Tetragonal K2ZnSiTe4 from first principles

This crystal was modelled from Cs2ZnSnTe4 (I-42m; itself a constructed crystal) by replacing Sn by Si, then replacing Cs by K.

Our DFT code relaxed the cell in HSE06, with our DFT code's soft PAW datasets, plane waves to 420 eV, Gaussian smearing of 0.02 eV. That geometry also served for LDA+SOC (GPAW). A copy was also relaxed with r2SCAN (our DFT code) and the machine-learned potential PET-OMat-S+D3(BJ).

Computing times, on virtual CPUs of a shared AMD EPYC server
Method | k-points | One run
HSE06 (our DFT code) | 5×5×5 | 67 s on 4 CPUs
r2SCAN (our DFT code) | 5×5×5 | 62 s on 1 CPU
LDA+SOC (GPAW) | 5×5×5 | not given
ωB97X (VASP) | 3×3×3 | not given
PET-OMat-S+D3(BJ) | n/a | under 1 s on 1 CPU
One run is the wall time to compute the 8-atom cell from scratch, at fixed geometry with those k-points, plus any analysis of its bands, orbitals and charges, which differs between methods. Semilocal runs correct the energies, forces and stresses of ωB97X (VASP) for a coarse k-mesh, and a single run's time leaves them out.

{"space_group": "I-42m (No. 121)", "abc_angstrom": [8.638, 8.638, 6.968], "angles": [90, 90, 90], "sites": [["Zn", "2a", 0, 0, 0], ["Si", "2b", 0, 0, 0.5], ["Te", "8i", 0.3401, 0.3401, 0.2311], ["K", "4c", 0, 0.5, 0]]}

Zn has 4 Te at 2.71 Å; Si has 4 Te at 2.53 Å.

Property | Method and value
Band gap (eV) | HSE06 gives 1.76, r2SCAN gives 1.29, LDA+SOC gives 0.74
Formation energy (eV/atom) | HSE06 gives −0.719, r2SCAN gives −0.743, PET-OMat-S+D3(BJ) gives −0.603
Volume per atom (Å³) | HSE06 gives 32.50, r2SCAN gives 32.14, PET-OMat-S+D3(BJ) gives 30.50
Bulk modulus (GPa) | PET-OMat-S+D3(BJ) gives 21
Harmonic-mean electron mass (m_e) | r2SCAN gives 0.355
Harmonic-mean hole mass (m_e) | r2SCAN gives 0.63
Shear modulus (GPa) | PET-OMat-S+D3(BJ) gives 13

In HSE06 the gap is indirect. ωB97X typically makes a semiconductor's gap 4.2 eV too wide. The hybrid ωB97X in the program VASP disagrees on the band gap, giving 6.03 eV.

At 0 K, HSE06 finds no imaginary vibration at the zone centre.